Relaxed crystal structures

ThIr2 (Fd-3m), relaxed in r2SCAN:
{"group": "Fd-3m", "origin": 2, "cell": {"a": 7.676}, "sites": [["Th", "8b", 0.375, 0.375, 0.375], ["Ir", "16c", 0, 0, 0]]}
